Relaxed surfaces of AlAuZn2Se4 (R-3m)

Miller indices refer to the conventional cell with roughly a = 3.9 Å, c = 42.5 Å. A slab's termination, or an adsorbate's site, needn't be the most stable one. Unless it was free, the lattice is the bulk crystal's, which may come from another functional.

A (11-20) slab (6 Al, 6 Au, 24 Se and 12 Zn atoms), relaxed in r2SCAN:
48
Lattice="6.7492 0 0 2.2497 14.0837 0 0 0 23.9617" pbc="T T F"
Se 4.396 4.608 6.75
Se 4.603 9.476 6.75
Se 1.993 1.176 7.043
Se 7.006 12.908 7.043
Au 4.499 7.042 7.122
Zn 2.393 3.541 7.443
Zn 6.606 10.543 7.443
Al 0 0 7.852
Zn 5.391 3.968 8.817
Zn 3.608 10.115 8.817
Al 3.375 0 8.906
Se 0.965 4.633 9.024
Au 1.125 7.042 9.04
Se 8.034 9.451 9.024
Se 5.465 1.466 9.258
Se 3.534 12.618 9.258
Se 2.177 1.336 10.949
Se 4.352 4.634 10.936
Se 4.647 9.45 10.936
Se 6.822 12.748 10.949
Zn 2.075 3.806 11.046
Au 4.499 7.042 10.997
Zn 6.924 10.278 11.046
Al 0 0 11.199
Al 3.375 0 12.762
Zn 5.45 3.806 12.916
Zn 3.549 10.278 12.916
Se 5.552 1.336 13.013
Se 0.977 4.634 13.026
Au 1.125 7.042 12.964
Se 8.022 9.45 13.026
Se 3.447 12.748 13.013
Se 2.091 1.466 14.703
Se 6.908 12.618 14.703
Se 4.34 4.633 14.937
Au 4.499 7.042 14.922
Se 4.659 9.451 14.937
Al 0 0 15.056
Zn 2.016 3.968 15.145
Zn 6.983 10.115 15.145
Al 3.375 0 16.109
Zn 5.768 3.541 16.519
Zn 3.231 10.543 16.519
Au 1.125 7.042 16.84
Se 5.368 1.176 16.919
Se 3.631 12.908 16.919
Se 1.021 4.608 17.212
Se 7.978 9.476 17.212

A (10-14) slab (4 Al, 4 Au, 16 Se and 8 Zn atoms), relaxed in r2SCAN:
32
Lattice="3.8967 0 0 0 14.785 0 0 0 25.3345" pbc="T T F"
Se 0 7.683 6.68
Se 1.948 11.236 7.221
Zn 1.948 8.713 7.62
Au 0 5.553 7.814
Al 0 12.371 8.224
Zn 1.948 1.827 8.36
Se 0 3.174 8.487
Se 1.948 14.264 8.566
Se 1.948 8.638 10.131
Se 0 12.084 10.638
Au 1.948 6.354 10.897
Zn 0 2.956 10.965
Zn 0 9.616 11.117
Al 1.948 13.752 11.106
Se 0 0.58 11.692
Se 1.948 4.106 11.785
Se 0 9.652 13.549
Se 1.948 13.178 13.643
Al 0 0.006 14.229
Zn 1.948 4.142 14.217
Au 0 7.404 14.437
Zn 1.948 10.802 14.369
Se 1.948 1.674 14.696
Se 0 5.12 15.204
Se 1.948 10.584 16.847
Se 0 14.279 16.769
Zn 0 11.931 16.975
Al 1.948 1.387 17.11
Au 1.948 8.205 17.521
Zn 0 5.045 17.715
Se 0 2.522 18.113
Se 1.948 6.075 18.655

A (10-17) slab (8 Al, 8 Au, 32 Se and 16 Zn atoms), relaxed in r2SCAN:
64
Lattice="7.7933 0 0 -1.9483 16.1354 0 0 0 26.002" pbc="T T F"
Se 1.97 0.147 8.071
Se 5.869 0.366 8.144
Se 5.817 9.545 8.316
Se 1.929 9.572 8.295
Se -0.005 5.967 8.378
Se 3.857 5.97 8.373
Zn 2.084 15.079 8.431
Zn 5.758 15.075 8.424
Au 1.955 2.576 8.574
Se 1.952 12.795 9.028
Se 5.844 12.782 9.015
Al -0.025 10.876 9.07
Al 3.88 10.904 9.073
Zn 5.823 7.137 9.163
Zn 1.925 7.189 9.153
Au 0.044 4.057 9.862
Au 3.853 4.061 9.858
Zn 1.965 0.631 10.62
Zn 5.862 0.655 10.579
Se 0.007 1.981 11.215
Se 3.921 1.984 11.211
Se -0.008 11.098 11.487
Se 3.891 11.096 11.494
Se 1.933 7.594 11.631
Se 5.83 7.579 11.636
Al 1.951 12.838 11.601
Al 5.838 12.833 11.598
Se 0.001 14.552 11.82
Se 3.902 14.564 11.821
Zn -0.017 8.768 12.391
Zn 3.884 8.763 12.397
Au 1.946 5.602 12.995
Au 5.847 5.593 13.007
Zn 0.017 2.427 13.611
Zn 3.909 2.432 13.605
Se 1.943 12.767 14.181
Se 5.844 12.779 14.182
Se 1.963 3.616 14.366
Se 5.86 3.601 14.371
Al 0.007 14.497 14.404
Al 3.894 14.493 14.401
Se 0.008 0.097 14.515
Se 3.902 0.099 14.508
Se -0.007 9.214 14.787
Se 3.872 9.211 14.791
Zn 1.932 10.54 15.423
Zn 5.829 10.564 15.382
Au -0.044 7.138 16.14
Au 3.941 7.134 16.144
Zn 5.868 4.006 16.849
Zn 1.97 4.058 16.839
Al 0.025 0.319 16.932
Al 3.914 0.291 16.929
Se 0.001 14.548 16.987
Se 3.893 14.535 16.974
Au 5.839 8.619 17.429
Se 0.005 5.228 17.624
Se 3.937 5.225 17.629
Zn 0.087 12.256 17.578
Zn 3.761 12.252 17.571
Se 1.976 1.65 17.686
Se 5.864 1.623 17.707
Se 1.924 10.829 17.858
Se 5.823 11.048 17.931

A (11-23) slab (12 Al, 12 Au, 48 Se and 24 Zn atoms), relaxed in r2SCAN:
96
Lattice="13.4984 0 0 -1.1249 14.2178 0 0 0 25.7997" pbc="T T F"
Se 7.933 9.42 7.047
Se 1.309 9.176 7.154
Zn 9.919 10.133 7.944
Se 3.658 12.497 7.855
Se 10.42 12.526 7.873
Zn 3.324 10.123 8.024
Se 1.997 0.544 8.131
Se 8.743 0.549 8.131
Se 4.369 3.94 8.264
Se 11.111 3.954 8.263
Au 1.761 7.135 8.406
Zn 2.367 2.803 8.826
Zn 9.112 2.819 8.848
Al 5.641 13.53 8.829
Al 12.368 13.554 8.833
Au 4.309 6.259 9.02
Au 11.071 6.28 9.002
Zn 7.034 9.419 9.169
Se 11.344 8.703 9.328
Zn 0.143 9.481 9.265
Se 4.677 8.683 9.409
Al 2.264 13.387 9.862
Al 9.005 13.387 9.862
Se 0.142 11.902 10.042
Se 6.868 11.9 10.081
Zn 5.412 3.115 10.274
Zn 12.125 3.133 10.263
Se 5.466 0.604 10.391
Se 12.233 0.615 10.433
Se 0.971 3.787 10.506
Se 7.733 3.774 10.552
Au 8.001 6.148 10.944
Au 1.228 6.166 10.932
Se 8.033 8.541 11.256
Se 1.257 8.573 11.325
Zn 10.311 9.361 11.445
Zn 3.562 9.361 11.484
Se 3.445 11.821 11.696
Se 10.186 11.825 11.718
Se 2.182 0.249 12.037
Se 8.941 0.275 12.04
Al 5.66 13.09 12.101
Al 12.361 13.12 12.121
Zn 2.099 2.685 12.398
Se 11.107 3.55 12.448
Zn 8.822 2.704 12.476
Se 4.366 3.53 12.451
Au 4.493 5.899 12.898
Au 11.256 5.916 12.902
Se 11.383 8.285 13.348
Zn 6.926 9.111 13.323
Se 4.642 8.265 13.352
Zn 0.151 9.13 13.402
Al 2.262 12.913 13.679
Al 8.963 12.943 13.699
Se 6.807 11.54 13.759
Se 0.068 11.565 13.763
Se 4.438 14.207 14.081
Se 11.178 14.212 14.104
Zn 12.186 2.454 14.315
Zn 5.437 2.454 14.354
Se 0.993 3.242 14.475
Se 7.715 3.273 14.543
Au 1.022 5.649 14.868
Au 7.748 5.667 14.856
Se 8.016 8.041 15.248
Se 1.279 8.028 15.294
Se 3.515 11.2 15.366
Se 10.283 11.211 15.409
Zn 3.623 8.682 15.537
Zn 10.336 8.7 15.525
Se 7.755 14.133 15.719
Se 0.983 14.131 15.758
Al 5.618 12.646 15.938
Al 12.359 12.646 15.938
Se 11.072 3.132 16.391
Zn 2.106 2.334 16.535
Se 4.404 3.112 16.471
Zn 8.715 2.396 16.631
Au 4.677 5.535 16.798
Au 11.439 5.556 16.78
Zn -0.117 9.012 16.973
Zn 6.636 8.996 16.952
Al 2.255 12.479 16.967
Al 8.982 12.503 16.971
Au 0.489 4.68 17.394
Se 4.637 7.861 17.537
Se 11.38 7.875 17.535
Se 0.252 11.271 17.669
Se 7.005 11.266 17.669
Zn 12.424 1.692 17.776
Zn 5.829 1.682 17.855
Se 4.203 13.507 17.927
Se 10.966 13.536 17.945
Se 0.941 2.639 18.646
Se 7.816 2.395 18.753
